Relaxed crystal structures

LiScCu2Sb2 (P-3m1), relaxed in r2SCAN:
{"group": "P-3m1", "cell": {"a": 4.298, "c": 6.846}, "sites": [["Li", "1a", 0, 0, 0], ["Sc", "1b", 0, 0, 0.5], ["Cu", "2d", "1/3", "2/3", 0.1442], ["Sb", "2d", "1/3", "2/3", 0.744]]}

K2NaScSb2 (Ibam), relaxed in r2SCAN:
{"group": "Ibam", "cell": {"a": 7.247, "b": 16.114, "c": 7.167}, "sites": [["Sc", "4a", 0, 0, 0.25], ["Na", "4b", 0.5, 0, 0.25], ["Sb", "8j", 0.2168, 0.1004, 0], ["K", "8j", 0.2244, 0.3237, 0]]}

K2LiScSb2 (P-4m2), relaxed in r2SCAN:
{"group": "P-4m2", "cell": {"a": 4.854, "c": 8.096}, "sites": [["Sc", "1a", 0, 0, 0], ["Li", "1b", 0.5, 0.5, 0], ["Sb", "2g", 0, 0.5, 0.1912], ["K", "2g", 0, 0.5, 0.646]]}

K2LiScSb2 (Ibam), relaxed in r2SCAN:
{"group": "Ibam", "cell": {"a": 6.983, "b": 15.895, "c": 7.043}, "sites": [["Sc", "4a", 0, 0, 0.25], ["Li", "4b", 0.5, 0, 0.25], ["Sb", "8j", 0.2378, 0.096, 0], ["K", "8j", 0.2223, 0.3252, 0]]}

Cs2LiScSb2 (P-4m2), relaxed in r2SCAN:
{"group": "P-4m2", "cell": {"a": 4.984, "c": 8.832}, "sites": [["Sc", "1a", 0, 0, 0], ["Li", "1b", 0.5, 0.5, 0], ["Sb", "2g", 0, 0.5, 0.1677], ["Cs", "2g", 0, 0.5, 0.6425]]}

CsScMgSb2 (I-4m2), relaxed in r2SCAN:
{"group": "I-4m2", "cell": {"a": 4.788, "c": 15.922}, "sites": [["Cs", "2a", 0, 0, 0], ["Sc", "2c", 0, 0.5, 0.25], ["Mg", "2d", 0, 0.5, 0.75], ["Sb", "4e", 0, 0, 0.3499]]}

Rb2NaScSb2 (P-4m2), relaxed in r2SCAN:
{"group": "P-4m2", "cell": {"a": 5.074, "c": 8.422}, "sites": [["Sc", "1a", 0, 0, 0], ["Na", "1b", 0.5, 0.5, 0], ["Sb", "2g", 0, 0.5, 0.1865], ["Rb", "2g", 0, 0.5, 0.6435]]}

Na2LiScSb2 (P-4m2), relaxed in r2SCAN:
{"group": "P-4m2", "cell": {"a": 4.639, "c": 7.551}, "sites": [["Sc", "1a", 0, 0, 0], ["Li", "1b", 0.5, 0.5, 0], ["Sb", "2g", 0, 0.5, 0.2189], ["Na", "2g", 0, 0.5, 0.6406]]}

Cs3ScSb2 (Ibam), relaxed in r2SCAN:
{"group": "Ibam", "cell": {"a": 9.164, "b": 16.736, "c": 7.558}, "sites": [["Sc", "4a", 0, 0, 0.25], ["Cs", "4b", 0.5, 0, 0.25], ["Sb", "8j", 0.1762, 0.09, 0], ["Cs", "8j", 0.2856, 0.3193, 0]]}

K2LiScSb2 (P-4m2), relaxed in PBE0:
{"group": "P-4m2", "cell": {"a": 4.843, "c": 8.115}, "sites": [["Sc", "1a", 0, 0, 0], ["Li", "1b", 0.5, 0.5, 0], ["Sb", "2g", 0, 0.5, 0.1906], ["K", "2g", 0, 0.5, 0.6462]]}

K2LiScSb2 (C222), relaxed in r2SCAN:
{"group": "C222", "cell": {"a": 6.936, "b": 20.898, "c": 8.03}, "sites": [["Sc", "2a", 0, 0, 0], ["Sc", "4g", 0, 0.17, 0], ["Li", "2b", 0, 0.5, 0], ["Li", "4g", 0, 0.3351, 0], ["Sb", "8l", 0.2363, 0.0844, 0.1923], ["Sb", "4k", 0.25, 0.25, 0.8074], ["K", "8l", 0.265, 0.0832, 0.6504], ["K", "4k", 0.25, 0.25, 0.3549]]}
